Relaxed crystal structures

Pa3Al (I4/mmm), relaxed in r2SCAN+rVV10:
{"group": "I4/mmm", "cell": {"a": 4.481, "c": 8.932}, "sites": [["Pa", "2a", 0, 0, 0], ["Pa", "4d", 0, 0.5, 0.25], ["Al", "2b", 0, 0, 0.5]]}

TaAl3 (I4/mmm), relaxed in r2SCAN+rVV10:
{"group": "I4/mmm", "cell": {"a": 3.829, "c": 8.491}, "sites": [["Al", "2a", 0, 0, 0], ["Al", "4d", 0, 0.5, 0.25], ["Ta", "2b", 0, 0, 0.5]]}

TaPd3 (I4/mmm), relaxed in r2SCAN+rVV10:
{"group": "I4/mmm", "cell": {"a": 3.881, "c": 7.978}, "sites": [["Pd", "2a", 0, 0, 0], ["Pd", "4d", 0, 0.5, 0.25], ["Ta", "2b", 0, 0, 0.5]]}

ZrIn3 (I4/mmm), relaxed in r2SCAN+rVV10:
{"group": "I4/mmm", "cell": {"a": 4.237, "c": 9.833}, "sites": [["In", "2a", 0, 0, 0], ["In", "4d", 0, 0.5, 0.25], ["Zr", "2b", 0, 0, 0.5]]}

Pa2SbTe (Fm-3m), no spin, relaxed in r2SCAN+rVV10:
{"group": "Fm-3m", "cell": {"a": 7.408}, "sites": [["Pa", "8c", 0.25, 0.25, 0.25], ["Sb", "4a", 0, 0, 0], ["Te", "4b", 0.5, 0.5, 0.5]]}

La2IrAu (Fm-3m), no spin, relaxed in r2SCAN+rVV10:
{"group": "Fm-3m", "cell": {"a": 7.304}, "sites": [["La", "8c", 0.25, 0.25, 0.25], ["Ir", "4a", 0, 0, 0], ["Au", "4b", 0.5, 0.5, 0.5]]}

La2IrSn (I4/mmm), relaxed in r2SCAN+rVV10:
{"group": "I4/mmm", "cell": {"a": 5.004, "c": 8.312}, "sites": [["Ir", "2a", 0, 0, 0], ["La", "4d", 0, 0.5, 0.25], ["Sn", "2b", 0, 0, 0.5]]}

Pa3Bi (I4/mmm), relaxed in r2SCAN+rVV10:
{"group": "I4/mmm", "cell": {"a": 4.634, "c": 9.291}, "sites": [["Pa", "2a", 0, 0, 0], ["Pa", "4d", 0, 0.5, 0.25], ["Bi", "2b", 0, 0, 0.5]]}

Y2IrSn (Fm-3m), relaxed in r2SCAN+rVV10:
{"group": "Fm-3m", "cell": {"a": 7.155}, "sites": [["Y", "8c", 0.25, 0.25, 0.25], ["Ir", "4a", 0, 0, 0], ["Sn", "4b", 0.5, 0.5, 0.5]]}

La2IrSi (I4/mmm), no spin, relaxed in r2SCAN+rVV10:
{"group": "I4/mmm", "cell": {"a": 4.919, "c": 7.88}, "sites": [["Ir", "2a", 0, 0, 0], ["La", "4d", 0, 0.5, 0.25], ["Si", "2b", 0, 0, 0.5]]}

La2PtAu (Fm-3m), relaxed in r2SCAN+rVV10:
{"group": "Fm-3m", "cell": {"a": 7.379}, "sites": [["La", "8c", 0.25, 0.25, 0.25], ["Pt", "4a", 0, 0, 0], ["Au", "4b", 0.5, 0.5, 0.5]]}

Pa3In (I4/mmm), relaxed in r2SCAN+rVV10:
{"group": "I4/mmm", "cell": {"a": 4.594, "c": 9.175}, "sites": [["Pa", "2a", 0, 0, 0], ["Pa", "4d", 0, 0.5, 0.25], ["In", "2b", 0, 0, 0.5]]}

La2RuIr (I4/mmm), no spin, relaxed in r2SCAN+rVV10:
{"group": "I4/mmm", "cell": {"a": 4.881, "c": 7.479}, "sites": [["Ir", "2a", 0, 0, 0], ["La", "4d", 0, 0.5, 0.25], ["Ru", "2b", 0, 0, 0.5]]}

La2RhIr (Fm-3m), no spin, relaxed in r2SCAN+rVV10:
{"group": "Fm-3m", "cell": {"a": 7.125}, "sites": [["La", "8c", 0.25, 0.25, 0.25], ["Rh", "4a", 0, 0, 0], ["Ir", "4b", 0.5, 0.5, 0.5]]}

La2RuIr (I4/mmm), relaxed in r2SCAN+rVV10:
{"group": "I4/mmm", "cell": {"a": 4.881, "c": 7.479}, "sites": [["Ir", "2a", 0, 0, 0], ["La", "4d", 0, 0.5, 0.25], ["Ru", "2b", 0, 0, 0.5]]}
